Relaxed structures from a DFT study of Hf on Ru's site at the prismatic ⟨a⟩ edge dislocation in Ru (P63/mmc)

They can include metastable forms and reference structures, such as a clean host or a free molecule. Learned potentials proposed many of the starting structures, and made any amorphous part.

The defect in the dipole's cell (HfRu647), relaxed in PBEsol with the first 430 atoms held:
648
Lattice="36.5623 0 0 1.2785 27.9945 0 0 0 8.4954" pbc="T T T"
Ru 24.765 1.202 0.001
Ru 27.54 1.221 0.001
Ru 21.99 1.262 0.001
Ru 30.333 1.317 0.001
Ru 19.19 1.385 0.001
Ru 33.139 1.44 0.001
Ru 16.396 1.511 0.001
Ru 13.59 1.647 0.001
Ru 35.95 1.571 0.001
Ru 10.767 1.772 0.001
Ru 26.142 3.534 0.001
Ru 20.654 3.629 0.001
Ru 23.401 3.554 0.001
Ru 28.887 3.576 0.001
Ru 17.89 3.741 0.001
Ru 31.65 3.666 0.001
Ru 34.426 3.784 0.001
Ru 0.657 3.914 0.001
Ru 15.121 3.865 0.001
Ru 12.313 3.998 0.001
Ru 3.474 4.056 0.001
Ru 9.509 4.143 0.001
Ru 6.395 4.243 0.001
Ru 22.066 5.915 0.001
Ru 24.777 5.869 0.001
Ru 27.488 5.876 0.001
Ru 30.207 5.932 0.001
Ru 19.352 6 0.001
Ru 32.933 6.026 0.001
Ru 16.627 6.112 0.001
Ru 35.669 6.143 0.001
Ru 13.882 6.231 0.001
Ru 1.887 6.271 0.001
Ru 4.671 6.44 0
Ru 8.126 6.424 0.002
Ru 11.076 6.373 0.001
Ru 23.445 8.224 0.001
Ru 26.122 8.202 0.002
Ru 28.802 8.229 0.001
Ru 20.774 8.295 0.001
Ru 31.477 8.304 0.001
Ru 18.115 8.397 0.001
Ru 34.137 8.417 0.001
Ru 15.479 8.521 0.001
Ru 36.764 8.554 0.001
Ru 2.775 8.739 0.001
Ru 12.884 8.674 0.001
Ru 5.314 8.927 0
Ru 10.343 8.872 0.001
Ru 7.816 8.973 0
Ru 24.787 10.545 0.002
Ru 27.44 10.544 0.001
Ru 22.142 10.601 0.001
Ru 30.089 10.6 0.002
Ru 19.509 10.702 0.001
Ru 32.725 10.705 0.001
Ru 16.89 10.828 0.001
Ru 35.343 10.842 0.001
Ru 1.378 11.002 0.001
Ru 14.286 10.968 0.001
Ru 11.699 11.111 0
Ru 23.478 12.915 0.002
Ru 26.106 12.871 0.002
Ru 28.738 12.902 0.002
Ru 20.863 13.015 0.002
Ru 31.356 13.002 0.001
Ru 18.256 13.143 0.001
Ru 33.964 13.14 0.001
Ru 15.657 13.281 0.001
Ru 24.801 15.219 0.002
Ru 27.408 15.195 0.002
Ru 22.201 15.318 0.001
Ru 30.01 15.296 0.002
Ru 32.605 15.429 0.001
Ru 19.609 15.453 0.001
Ru 17.01 15.596 0.001
Ru 26.113 17.502 0.002
Ru 23.556 17.621 0.002
Ru 28.656 17.57 0.002
Ru 31.23 17.734 0.002
Ru 20.979 17.776 0.001
Ru 18.384 17.911 0.001
Ru 24.909 19.923 0.001
Ru 22.401 20.035 0.002
Ru 27.337 19.977 0.003
Ru 29.827 19.96 0.001
Ru 19.825 20.2 0.001
Ru 32.367 20.16 0.001
Ru 17.189 20.329 0.001
Ru 24.338 22.386 0.001
Ru 27.632 22.355 0.001
Ru 30.596 22.431 0.001
Ru 21.509 22.469 0.001
Ru 18.721 22.591 0.001
Ru 26.011 24.479 0.002
Ru 28.972 24.601 0.001
Ru 23.066 24.681 0.001
Ru 20.261 24.809 0.001
Ru 31.834 24.757 0.001
Ru 17.467 24.945 0.001
Ru 24.633 26.893 0.001
Ru 27.444 26.863 0.001
Ru 21.782 27.03 0.001
Ru 30.282 26.962 0.001
Ru 33.114 27.098 0.001
Ru 18.981 27.157 0.001
Ru 16.175 27.292 0.001
Ru 26.152 0.435 2.125
Ru 23.372 0.461 2.125
Ru 28.958 0.516 2.125
Ru 20.559 0.578 2.125
Ru 31.766 0.639 2.125
Ru 17.763 0.703 2.125
Ru 14.957 0.839 2.125
Ru 34.579 0.771 2.125
Ru 12.157 0.965 2.125
Ru 22.014 2.82 2.125
Ru 24.768 2.768 2.125
Ru 27.522 2.782 2.125
Ru 19.245 2.928 2.125
Ru 30.288 2.863 2.125
Ru 16.472 3.05 2.125
Ru 33.07 2.978 2.125
Ru 35.86 3.106 2.125
Ru 2.108 3.243 2.125
Ru 13.678 3.187 2.125
Ru 10.872 3.315 2.124
Ru 4.968 3.399 2.125
Ru 7.934 3.515 2.124
Ru 23.413 5.112 2.125
Ru 26.134 5.093 2.125
Ru 28.861 5.13 2.125
Ru 20.689 5.183 2.125
Ru 31.595 5.213 2.125
Ru 17.957 5.288 2.125
Ru 34.339 5.323 2.125
Ru 0.541 5.446 2.125
Ru 15.217 5.404 2.125
Ru 12.43 5.527 2.125
Ru 3.346 5.568 2.125
Ru 6.318 5.638 2.125
Ru 9.603 5.611 2.124
Ru 24.779 7.427 2.125
Ru 27.469 7.432 2.125
Ru 22.092 7.472 2.125
Ru 30.161 7.484 2.125
Ru 19.414 7.556 2.125
Ru 32.845 7.577 2.125
Ru 16.748 7.666 2.125
Ru 35.508 7.695 2.125
Ru 1.57 7.84 2.125
Ru 14.112 7.795 2.125
Ru 4.108 8.04 2.125
Ru 6.596 8.019 2.122
Ru 11.534 7.96 2.124
Ru 9.025 8.075 2.125
Ru 23.453 9.779 2.125
Ru 26.115 9.755 2.125
Ru 28.778 9.782 2.125
Ru 20.803 9.855 2.125
Ru 31.433 9.858 2.125
Ru 18.169 9.961 2.125
Ru 34.069 9.974 2.125
Ru 15.552 10.085 2.125
Ru 36.681 10.11 2.125
Ru 12.957 10.219 2.124
Ru 2.706 10.267 2.124
Ru 10.38 10.374 2.124
Ru 24.786 12.099 2.125
Ru 27.429 12.095 2.126
Ru 22.152 12.162 2.125
Ru 30.068 12.155 2.125
Ru 19.533 12.269 2.125
Ru 32.691 12.267 2.125
Ru 16.926 12.399 2.125
Ru 35.298 12.409 2.125
Ru 14.328 12.541 2.125
Ru 26.103 14.41 2.126
Ru 28.726 14.444 2.126
Ru 23.483 14.462 2.125
Ru 20.877 14.573 2.125
Ru 31.336 14.554 2.125
Ru 18.28 14.714 2.125
Ru 33.936 14.703 2.125
Ru 15.679 14.852 2.125
Ru 27.396 16.73 2.126
Ru 24.816 16.764 2.125
Ru 29.973 16.85 2.126
Ru 22.238 16.884 2.125
Ru 19.65 17.027 2.125
Ru 32.559 16.998 2.125
Ru 17.046 17.167 2.125
Ru 26.119 19.024 2.126
Ru 23.592 19.123 2.125
Ru 28.622 19.073 2.126
Ru 21.052 19.321 2.125
Ru 31.161 19.262 2.125
Ru 18.457 19.474 2.125
Ru 22.864 21.622 2.125
Ru 25.816 21.575 2.124
Ru 29.276 21.558 2.126
Ru 32.054 21.729 2.125
Ru 20.056 21.765 2.125
Ru 17.312 21.883 2.125
Ru 27.551 23.753 2.124
Ru 24.431 23.853 2.125
Ru 30.466 23.945 2.125
Ru 21.627 23.997 2.125
Ru 18.818 24.131 2.125
Ru 26.044 26.086 2.125
Ru 23.173 26.223 2.125
Ru 28.871 26.155 2.125
Ru 20.35 26.348 2.125
Ru 31.738 26.294 2.125
Ru 17.544 26.485 2.125
Ru 24.765 1.202 4.249
Ru 27.54 1.221 4.249
Ru 21.99 1.262 4.249
Ru 30.333 1.317 4.249
Ru 19.19 1.385 4.249
Ru 33.139 1.44 4.249
Ru 16.396 1.511 4.249
Ru 13.59 1.647 4.249
Ru 35.95 1.571 4.249
Ru 10.767 1.772 4.249
Ru 26.142 3.534 4.249
Ru 20.654 3.629 4.249
Ru 23.401 3.554 4.249
Ru 28.887 3.576 4.249
Ru 17.89 3.741 4.249
Ru 31.65 3.666 4.249
Ru 34.426 3.784 4.249
Ru 0.657 3.914 4.249
Ru 15.121 3.864 4.249
Ru 12.313 3.998 4.249
Ru 3.474 4.056 4.248
Ru 9.509 4.143 4.249
Ru 6.395 4.243 4.249
Ru 22.066 5.915 4.249
Ru 24.777 5.869 4.249
Ru 27.488 5.876 4.249
Ru 30.207 5.932 4.249
Ru 19.352 6 4.249
Ru 32.933 6.026 4.249
Ru 16.627 6.112 4.249
Ru 35.669 6.143 4.249
Ru 13.882 6.231 4.248
Ru 1.887 6.271 4.248
Ru 4.671 6.439 4.248
Ru 8.126 6.424 4.25
Ru 11.076 6.373 4.249
Ru 23.445 8.224 4.249
Ru 26.122 8.202 4.249
Ru 28.802 8.229 4.249
Ru 20.774 8.295 4.249
Ru 31.477 8.304 4.249
Ru 18.115 8.397 4.249
Ru 34.137 8.417 4.249
Ru 15.479 8.521 4.249
Ru 36.764 8.554 4.249
Ru 2.775 8.739 4.248
Ru 12.884 8.674 4.248
Ru 5.314 8.927 4.248
Ru 10.343 8.872 4.249
Ru 7.816 8.973 4.247
Ru 24.787 10.545 4.249
Ru 27.44 10.544 4.249
Ru 22.142 10.601 4.249
Ru 30.089 10.6 4.249
Ru 19.509 10.702 4.249
Ru 32.725 10.705 4.249
Ru 16.89 10.828 4.249
Ru 35.343 10.842 4.249
Ru 1.378 11.002 4.248
Ru 14.286 10.968 4.249
Ru 11.699 11.111 4.248
Ru 23.478 12.915 4.249
Ru 26.106 12.871 4.249
Ru 28.738 12.902 4.249
Ru 20.863 13.015 4.249
Ru 31.356 13.002 4.249
Ru 18.256 13.143 4.249
Ru 33.964 13.14 4.249
Ru 15.657 13.281 4.249
Ru 24.801 15.219 4.25
Ru 27.408 15.195 4.249
Ru 22.201 15.318 4.249
Ru 30.01 15.296 4.249
Ru 32.605 15.429 4.249
Ru 19.609 15.453 4.249
Ru 17.01 15.596 4.249
Ru 26.113 17.502 4.25
Ru 23.556 17.621 4.249
Ru 28.656 17.57 4.25
Ru 31.23 17.734 4.249
Ru 20.979 17.776 4.249
Ru 18.384 17.911 4.249
Ru 24.909 19.923 4.249
Ru 22.401 20.035 4.249
Ru 29.827 19.96 4.249
Ru 19.825 20.2 4.249
Ru 32.367 20.16 4.249
Ru 17.189 20.329 4.249
Ru 24.338 22.386 4.249
Ru 27.632 22.355 4.248
Ru 30.596 22.431 4.249
Ru 21.509 22.469 4.249
Ru 18.721 22.591 4.249
Ru 26.011 24.479 4.25
Ru 28.972 24.601 4.249
Ru 23.066 24.681 4.249
Ru 20.261 24.809 4.249
Ru 31.834 24.757 4.249
Ru 17.467 24.945 4.249
Ru 24.633 26.893 4.249
Ru 27.444 26.863 4.249
Ru 21.782 27.03 4.249
Ru 30.282 26.962 4.249
Ru 33.114 27.098 4.249
Ru 18.981 27.157 4.249
Ru 16.175 27.292 4.249
Ru 27.337 19.977 4.251
Ru 26.152 0.435 6.373
Ru 23.372 0.461 6.373
Ru 28.958 0.516 6.373
Ru 20.559 0.578 6.373
Ru 31.766 0.639 6.373
Ru 17.763 0.703 6.373
Ru 14.957 0.839 6.372
Ru 34.579 0.771 6.373
Ru 12.157 0.965 6.373
Ru 22.014 2.82 6.373
Ru 24.768 2.768 6.373
Ru 27.522 2.782 6.373
Ru 19.245 2.928 6.373
Ru 30.288 2.863 6.373
Ru 16.472 3.05 6.373
Ru 33.07 2.978 6.373
Ru 35.86 3.106 6.372
Ru 2.108 3.243 6.372
Ru 13.678 3.187 6.373
Ru 10.872 3.315 6.372
Ru 4.968 3.399 6.372
Ru 7.934 3.515 6.372
Ru 23.413 5.112 6.373
Ru 26.134 5.093 6.373
Ru 28.861 5.13 6.373
Ru 20.689 5.183 6.373
Ru 31.595 5.213 6.373
Ru 17.957 5.288 6.373
Ru 34.339 5.323 6.372
Ru 0.541 5.446 6.372
Ru 15.217 5.404 6.373
Ru 12.43 5.527 6.373
Ru 3.346 5.568 6.373
Ru 6.318 5.638 6.373
Ru 9.602 5.611 6.372
Ru 24.779 7.427 6.373
Ru 27.469 7.432 6.373
Ru 22.092 7.472 6.373
Ru 30.161 7.484 6.373
Ru 19.414 7.556 6.373
Ru 32.845 7.577 6.372
Ru 16.748 7.666 6.373
Ru 35.508 7.695 6.373
Ru 1.57 7.84 6.373
Ru 14.112 7.795 6.372
Ru 4.108 8.04 6.372
Ru 6.596 8.019 6.37
Ru 11.534 7.96 6.372
Ru 9.025 8.075 6.372
Ru 23.453 9.779 6.373
Ru 26.115 9.755 6.373
Ru 28.778 9.782 6.373
Ru 20.803 9.855 6.373
Ru 31.433 9.858 6.373
Ru 18.169 9.961 6.373
Ru 34.069 9.974 6.373
Ru 15.552 10.085 6.372
Ru 36.681 10.11 6.372
Ru 12.957 10.219 6.372
Ru 2.706 10.267 6.372
Ru 10.38 10.374 6.372
Ru 24.786 12.099 6.373
Ru 27.429 12.095 6.373
Ru 22.152 12.162 6.373
Ru 30.068 12.155 6.373
Ru 19.533 12.269 6.373
Ru 32.691 12.267 6.373
Ru 16.926 12.399 6.372
Ru 35.298 12.409 6.372
Ru 14.328 12.541 6.372
Ru 26.103 14.41 6.373
Ru 28.726 14.444 6.373
Ru 23.483 14.462 6.373
Ru 20.877 14.573 6.373
Ru 31.336 14.554 6.373
Ru 18.28 14.714 6.372
Ru 33.936 14.703 6.373
Ru 15.679 14.852 6.372
Ru 27.396 16.73 6.373
Ru 24.816 16.764 6.373
Ru 29.973 16.85 6.373
Ru 22.238 16.884 6.373
Ru 19.65 17.027 6.373
Ru 32.559 16.998 6.373
Ru 17.046 17.167 6.372
Ru 26.119 19.024 6.374
Ru 23.592 19.123 6.373
Ru 28.622 19.073 6.373
Ru 21.052 19.321 6.373
Ru 31.161 19.262 6.373
Ru 18.457 19.474 6.373
Ru 22.864 21.622 6.372
Ru 25.816 21.575 6.371
Ru 29.276 21.558 6.373
Ru 32.054 21.729 6.372
Ru 20.056 21.765 6.373
Ru 17.312 21.883 6.372
Ru 27.551 23.753 6.372
Ru 24.431 23.853 6.372
Ru 30.466 23.945 6.373
Ru 21.627 23.997 6.372
Ru 18.818 24.131 6.372
Ru 26.044 26.086 6.373
Ru 23.173 26.223 6.373
Ru 28.871 26.155 6.373
Ru 20.35 26.348 6.372
Ru 31.738 26.294 6.373
Ru 17.544 26.485 6.372
Ru 2.201 1.708 0.001
Ru 5.069 1.847 0.001
Ru 7.9 1.912 0.001
Ru 3.964 11.148 0.001
Ru 9.12 11.229 0.001
Ru 6.54 11.265 0.001
Ru 36.561 13.294 0.001
Ru 2.598 13.441 0.001
Ru 13.06 13.419 0.001
Ru 5.21 13.549 0.001
Ru 10.455 13.53 0.001
Ru 7.834 13.582 0.001
Ru 35.198 15.588 0.001
Ru 1.243 15.728 0.002
Ru 14.405 15.723 0.001
Ru 3.864 15.832 0.002
Ru 11.787 15.83 0.001
Ru 6.507 15.897 0.002
Ru 9.155 15.886 0.002
Ru 33.815 17.889 0.001
Ru 15.77 18.033 0.001
Ru 36.427 18.023 0.002
Ru 2.498 18.135 0.002
Ru 13.136 18.139 0.002
Ru 5.16 18.187 0.002
Ru 7.82 18.213 0.003
Ru 10.489 18.212 0.002
Ru 34.987 20.303 0.002
Ru 1.08 20.422 0.002
Ru 14.528 20.438 0.002
Ru 3.753 20.528 0.003
Ru 11.857 20.523 0.002
Ru 6.467 20.565 0.003
Ru 9.181 20.585 0.002
Ru 33.397 22.554 0.002
Ru 15.983 22.707 0.001
Ru 36.155 22.678 0.002
Ru 2.339 22.787 0.002
Ru 13.255 22.814 0.002
Ru 5.045 22.879 0.003
Ru 7.834 22.917 0.002
Ru 10.529 22.885 0.002
Ru 34.638 24.895 0.002
Ru 37.426 25.023 0.002
Ru 3.64 25.145 0.002
Ru 14.697 25.068 0.002
Ru 6.416 25.222 0.003
Ru 9.18 25.239 0.002
Ru 11.93 25.178 0.002
Ru 35.922 27.229 0.002
Ru 2.168 27.364 0.002
Ru 13.382 27.418 0.002
Ru 4.981 27.486 0.002
Ru 10.572 27.538 0.001
Ru 7.787 27.565 0.002
Ru 0.824 0.904 2.126
Ru 3.659 1.041 2.124
Ru 6.497 1.139 2.124
Ru 9.309 1.104 2.126
Ru 5.28 10.428 2.124
Ru 7.823 10.493 2.124
Ru 1.331 12.569 2.125
Ru 3.926 12.702 2.124
Ru 11.736 12.676 2.125
Ru 6.529 12.799 2.125
Ru 9.136 12.775 2.124
Ru 36.531 14.856 2.124
Ru 2.575 14.988 2.125
Ru 13.076 14.977 2.124
Ru 5.196 15.089 2.124
Ru 7.832 15.12 2.125
Ru 10.463 15.072 2.125
Ru 35.152 17.154 2.125
Ru 1.206 17.29 2.126
Ru 14.431 17.29 2.124
Ru 3.841 17.387 2.122
Ru 9.156 17.44 2.121
Ru 11.799 17.39 2.126
Ru 6.496 17.457 2.128
Ru 33.732 19.445 2.126
Ru 15.824 19.598 2.125
Ru 36.353 19.579 2.126
Ru 2.447 19.692 2.122
Ru 5.106 19.749 2.077
Ru 13.172 19.696 2.125
Ru 7.844 19.776 2.076
Ru 10.505 19.769 2.121
Ru 34.83 21.855 2.125
Ru 14.588 21.994 2.125
Ru 37.561 21.974 2.126
Ru 3.733 22.063 2.128
Ru 9.157 22.123 2.129
Ru 11.879 22.081 2.126
Ru 6.449 22.161 2.074
Ru 33.282 24.086 2.125
Ru 36.07 24.216 2.126
Ru 2.283 24.336 2.126
Ru 16.051 24.254 2.125
Ru 5.042 24.435 2.12
Ru 10.543 24.446 2.126
Ru 13.289 24.367 2.126
Ru 7.805 24.476 2.121
Ru 34.55 26.429 2.125
Ru 14.751 26.611 2.125
Ru 37.361 26.56 2.125
Ru 3.6 26.691 2.125
Ru 11.951 26.734 2.125
Ru 6.399 26.782 2.127
Ru 9.178 26.804 2.125
Ru 2.203 1.707 4.249
Ru 5.069 1.846 4.249
Ru 7.897 1.911 4.249
Ru 3.964 11.149 4.248
Ru 9.12 11.23 4.248
Ru 6.541 11.265 4.248
Ru 36.562 13.296 4.249
Ru 2.6 13.444 4.249
Ru 13.06 13.421 4.249
Ru 5.209 13.546 4.249
Ru 10.454 13.532 4.249
Ru 7.835 13.579 4.249
Ru 35.198 15.588 4.249
Ru 1.24 15.724 4.249
Ru 14.405 15.724 4.249
Ru 3.862 15.837 4.25
Ru 11.79 15.826 4.249
Ru 6.507 15.896 4.249
Ru 9.157 15.891 4.249
Ru 33.816 17.888 4.249
Ru 15.769 18.032 4.249
Ru 36.423 18.02 4.25
Ru 2.499 18.138 4.25
Ru 13.141 18.136 4.249
Ru 7.84 18.193 4.25
Ru 10.488 18.214 4.25
Ru 34.99 20.303 4.25
Ru 14.525 20.438 4.249
Ru 11.854 20.518 4.25
Ru 33.399 22.553 4.249
Ru 15.982 22.707 4.249
Ru 36.151 22.678 4.25
Ru 13.259 22.814 4.25
Ru 34.64 24.895 4.249
Ru 37.422 25.025 4.25
Ru 14.695 25.068 4.249
Ru 6.416 25.218 4.25
Ru 9.173 25.24 4.25
Ru 11.933 25.179 4.25
Ru 35.922 27.229 4.249
Ru 2.172 27.361 4.25
Ru 13.381 27.418 4.249
Ru 4.979 27.491 4.25
Ru 10.569 27.535 4.249
Ru 7.789 27.571 4.25
Ru 5.14 18.166 4.25
Ru 1.083 20.418 4.25
Ru 3.723 20.518 4.25
Hf 6.469 20.578 4.25
Ru 9.212 20.574 4.25
Ru 2.34 22.788 4.25
Ru 5.036 22.911 4.25
Ru 7.843 22.95 4.251
Ru 10.528 22.886 4.25
Ru 3.647 25.147 4.25
Ru 0.825 0.904 6.372
Ru 3.659 1.041 6.374
Ru 6.497 1.139 6.374
Ru 9.309 1.104 6.372
Ru 5.28 10.428 6.372
Ru 7.823 10.493 6.372
Ru 1.331 12.569 6.372
Ru 3.926 12.702 6.373
Ru 11.736 12.676 6.372
Ru 6.529 12.799 6.372
Ru 9.136 12.775 6.373
Ru 36.531 14.856 6.374
Ru 2.575 14.988 6.373
Ru 13.076 14.977 6.373
Ru 5.196 15.089 6.373
Ru 7.832 15.119 6.374
Ru 10.463 15.072 6.373
Ru 35.153 17.154 6.374
Ru 1.207 17.29 6.373
Ru 14.431 17.29 6.374
Ru 3.841 17.387 6.378
Ru 9.156 17.44 6.378
Ru 11.8 17.39 6.373
Ru 6.497 17.457 6.371
Ru 33.732 19.445 6.373
Ru 15.824 19.597 6.373
Ru 36.353 19.579 6.374
Ru 2.447 19.691 6.379
Ru 5.106 19.748 6.424
Ru 13.172 19.696 6.373
Ru 7.845 19.775 6.424
Ru 10.506 19.769 6.379
Ru 34.83 21.855 6.374
Ru 14.588 21.994 6.374
Ru 37.561 21.973 6.374
Ru 3.734 22.062 6.373
Ru 9.157 22.123 6.372
Ru 11.879 22.081 6.373
Ru 6.449 22.16 6.427
Ru 33.282 24.086 6.373
Ru 36.07 24.216 6.373
Ru 2.283 24.336 6.374
Ru 16.05 24.254 6.373
Ru 5.042 24.434 6.379
Ru 10.543 24.446 6.374
Ru 13.289 24.367 6.373
Ru 7.804 24.476 6.38
Ru 34.551 26.429 6.373
Ru 14.75 26.611 6.373
Ru 37.361 26.56 6.374
Ru 3.601 26.691 6.374
Ru 11.951 26.734 6.374
Ru 6.399 26.782 6.373
Ru 9.178 26.804 6.374

The defect in the perfect supercell (HfRu255), relaxed in PBEsol with the first 38 atoms held:
256
Lattice="21.528 0 0 10.764 18.6438 0 0 0 8.4954" pbc="T T T"
Ru 10.762 1.553 0
Ru 10.762 6.214 0
Ru 9.417 8.544 0
Ru 12.108 8.544 0
Ru 16.144 10.874 0
Ru 26.908 10.874 0
Ru 20.181 13.205 0
Ru 22.872 13.205 0
Ru 21.526 15.535 0
Ru 10.766 3.108 2.124
Ru 10.766 7.769 2.124
Ru 6.729 10.1 2.124
Ru 14.802 10.1 2.124
Ru 18.839 12.43 2.124
Ru 21.53 12.43 2.124
Ru 24.221 12.43 2.124
Ru 20.184 14.761 2.124
Ru 22.875 14.761 2.124
Ru 21.53 17.091 2.124
Ru 10.762 1.553 4.248
Ru 10.762 6.214 4.248
Ru 9.417 8.544 4.248
Ru 12.108 8.544 4.248
Ru 16.144 10.874 4.248
Ru 26.908 10.874 4.248
Ru 20.181 13.205 4.248
Ru 22.872 13.205 4.248
Ru 21.526 15.535 4.248
Ru 10.766 3.108 6.372
Ru 10.766 7.769 6.372
Ru 6.729 10.1 6.372
Ru 14.802 10.1 6.372
Ru 18.839 12.43 6.372
Ru 21.53 12.43 6.372
Ru 24.221 12.43 6.372
Ru 20.184 14.761 6.372
Ru 22.875 14.761 6.372
Ru 21.53 17.091 6.372
Ru 5.388 1.548 0.001
Ru 16.136 1.548 0.001
Ru 2.744 1.559 0.001
Ru 8.074 1.553 0.001
Ru 13.45 1.553 0.001
Ru 18.778 1.558 0
Hf 21.524 1.551 0
Ru 4.039 3.885 0.001
Ru 6.733 3.886 0.001
Ru 9.417 3.883 0
Ru 12.107 3.883 0.001
Ru 14.791 3.885 0.001
Ru 17.485 3.885 0.001
Ru 20.148 3.927 0.001
Ru 22.905 3.927 0.001
Ru 5.386 6.219 0.001
Ru 8.072 6.214 0.001
Ru 13.452 6.214 0.001
Ru 16.138 6.218 0.001
Ru 18.833 6.224 0.001
Ru 21.527 6.218 0.001
Ru 24.218 6.222 0.001
Ru 6.726 8.544 0
Ru 14.798 8.544 0.001
Ru 17.488 8.546 0.001
Ru 25.564 8.546 0.001
Ru 20.179 8.552 0.001
Ru 22.873 8.552 0.001
Ru 8.071 10.874 0.001
Ru 10.762 10.873 0.001
Ru 13.453 10.874 0.001
Ru 18.835 10.875 0
Ru 21.526 10.877 0.001
Ru 24.216 10.874 0.001
Ru 9.415 13.197 0.001
Ru 12.108 13.198 0.001
Ru 14.8 13.202 0.001
Ru 17.49 13.205 0
Ru 25.562 13.205 0
Ru 28.252 13.202 0.001
Ru 10.761 15.531 0.001
Ru 13.461 15.528 0.001
Ru 16.15 15.53 0.001
Ru 18.837 15.534 0.001
Ru 24.215 15.534 0.001
Ru 26.901 15.53 0.001
Ru 29.591 15.53 0.001
Ru 12.13 17.815 0.001
Ru 30.921 17.814 0
Ru 14.803 17.864 0.001
Ru 17.497 17.863 0.001
Ru 20.18 17.865 0.001
Ru 22.871 17.865 0
Ru 25.554 17.863 0.001
Ru 28.248 17.863 0.001
Ru 4.052 0.777 2.13
Ru 6.739 0.777 2.125
Ru 9.421 0.779 2.124
Ru 12.111 0.778 2.124
Ru 14.792 0.776 2.125
Ru 17.48 0.777 2.13
Ru 2.69 3.107 2.123
Ru 5.389 3.111 2.125
Ru 8.077 3.109 2.125
Ru 13.455 3.109 2.125
Ru 16.142 3.11 2.125
Ru 18.843 3.105 2.122
Ru 4.043 5.442 2.125
Ru 6.732 5.441 2.125
Ru 9.421 5.44 2.125
Ru 12.11 5.439 2.125
Ru 14.8 5.44 2.124
Ru 17.49 5.443 2.124
Ru 20.179 5.451 2.13
Ru 22.881 5.451 2.13
Ru 5.385 7.771 2.125
Ru 8.076 7.77 2.125
Ru 13.456 7.77 2.124
Ru 16.147 7.771 2.125
Ru 18.835 7.778 2.125
Ru 21.53 7.775 2.124
Ru 24.225 7.778 2.125
Ru 9.42 10.099 2.125
Ru 12.111 10.099 2.124
Ru 17.492 10.1 2.124
Ru 20.184 10.103 2.125
Ru 22.875 10.103 2.125
Ru 25.567 10.1 2.124
Ru 8.074 12.428 2.125
Ru 10.765 12.427 2.124
Ru 13.457 12.429 2.125
Ru 16.148 12.429 2.124
Ru 26.912 12.43 2.124
Ru 9.419 14.755 2.126
Ru 12.112 14.756 2.124
Ru 14.808 14.754 2.125
Ru 17.497 14.759 2.125
Ru 25.563 14.759 2.125
Ru 28.251 14.753 2.125
Ru 10.765 17.096 2.123
Ru 13.464 17.081 2.13
Ru 16.153 17.089 2.124
Ru 18.842 17.09 2.125
Ru 24.217 17.089 2.125
Ru 26.907 17.089 2.124
Ru 29.595 17.08 2.13
Ru 1.379 0.761 2.174
Ru 20.152 0.759 2.174
Ru 21.531 3.144 2.174
Ru 2.713 1.569 4.249
Ru 5.391 1.554 4.249
Ru 8.076 1.553 4.248
Ru 13.448 1.553 4.248
Ru 16.133 1.554 4.248
Ru 18.811 1.567 4.247
Ru 21.526 1.552 4.248
Ru 4.038 3.885 4.249
Ru 6.729 3.885 4.249
Ru 9.418 3.884 4.248
Ru 12.106 3.884 4.248
Ru 14.794 3.885 4.248
Ru 17.486 3.885 4.248
Ru 20.155 3.896 4.248
Ru 22.898 3.895 4.249
Ru 5.384 6.216 4.249
Ru 8.073 6.215 4.248
Ru 13.451 6.215 4.248
Ru 16.14 6.216 4.248
Ru 18.829 6.222 4.248
Ru 21.526 6.221 4.249
Ru 24.224 6.222 4.249
Ru 6.727 8.545 4.248
Ru 14.797 8.545 4.248
Ru 17.487 8.548 4.248
Ru 20.181 8.547 4.249
Ru 22.871 8.547 4.249
Ru 25.565 8.548 4.249
Ru 8.071 10.873 4.248
Ru 10.762 10.872 4.248
Ru 13.453 10.873 4.248
Ru 18.834 10.876 4.248
Ru 21.526 10.877 4.248
Ru 24.218 10.876 4.248
Ru 9.416 13.2 4.248
Ru 12.108 13.201 4.248
Ru 14.801 13.201 4.248
Ru 17.491 13.203 4.248
Ru 25.561 13.203 4.248
Ru 28.251 13.2 4.248
Ru 10.762 15.531 4.249
Ru 13.457 15.525 4.248
Ru 16.147 15.534 4.248
Ru 18.837 15.534 4.248
Ru 24.215 15.534 4.248
Ru 26.905 15.534 4.248
Ru 29.594 15.525 4.249
Ru 12.106 17.838 4.249
Ru 30.945 17.838 4.248
Ru 14.805 17.863 4.249
Ru 17.492 17.864 4.249
Ru 20.182 17.866 4.248
Ru 22.869 17.866 4.248
Ru 25.559 17.864 4.248
Ru 28.246 17.862 4.249
Ru 1.379 0.76 6.322
Ru 20.153 0.759 6.323
Ru 21.53 3.145 6.322
Ru 4.052 0.777 6.367
Ru 6.739 0.777 6.372
Ru 9.421 0.778 6.372
Ru 12.111 0.778 6.372
Ru 14.793 0.776 6.372
Ru 17.48 0.777 6.367
Ru 2.689 3.106 6.376
Ru 5.39 3.11 6.373
Ru 8.077 3.109 6.372
Ru 13.455 3.108 6.372
Ru 16.143 3.11 6.372
Ru 18.843 3.105 6.374
Ru 4.043 5.443 6.373
Ru 6.732 5.441 6.373
Ru 9.421 5.44 6.372
Ru 12.11 5.439 6.372
Ru 14.8 5.44 6.373
Ru 17.489 5.442 6.372
Ru 20.179 5.451 6.367
Ru 22.881 5.451 6.367
Ru 5.385 7.771 6.372
Ru 8.076 7.77 6.372
Ru 13.456 7.769 6.372
Ru 16.147 7.77 6.372
Ru 18.835 7.778 6.372
Ru 21.53 7.774 6.373
Ru 24.225 7.778 6.373
Ru 9.42 10.099 6.372
Ru 12.111 10.099 6.372
Ru 17.492 10.1 6.372
Ru 20.184 10.103 6.372
Ru 22.875 10.104 6.372
Ru 25.567 10.1 6.372
Ru 8.074 12.429 6.372
Ru 10.765 12.428 6.373
Ru 13.457 12.429 6.372
Ru 16.148 12.429 6.372
Ru 26.912 12.43 6.372
Ru 9.419 14.756 6.372
Ru 12.112 14.756 6.372
Ru 14.808 14.753 6.372
Ru 17.497 14.759 6.372
Ru 25.563 14.759 6.371
Ru 28.251 14.753 6.373
Ru 10.765 17.096 6.374
Ru 13.465 17.081 6.367
Ru 16.153 17.089 6.373
Ru 18.842 17.089 6.372
Ru 24.218 17.09 6.371
Ru 26.906 17.088 6.373
Ru 29.595 17.081 6.367
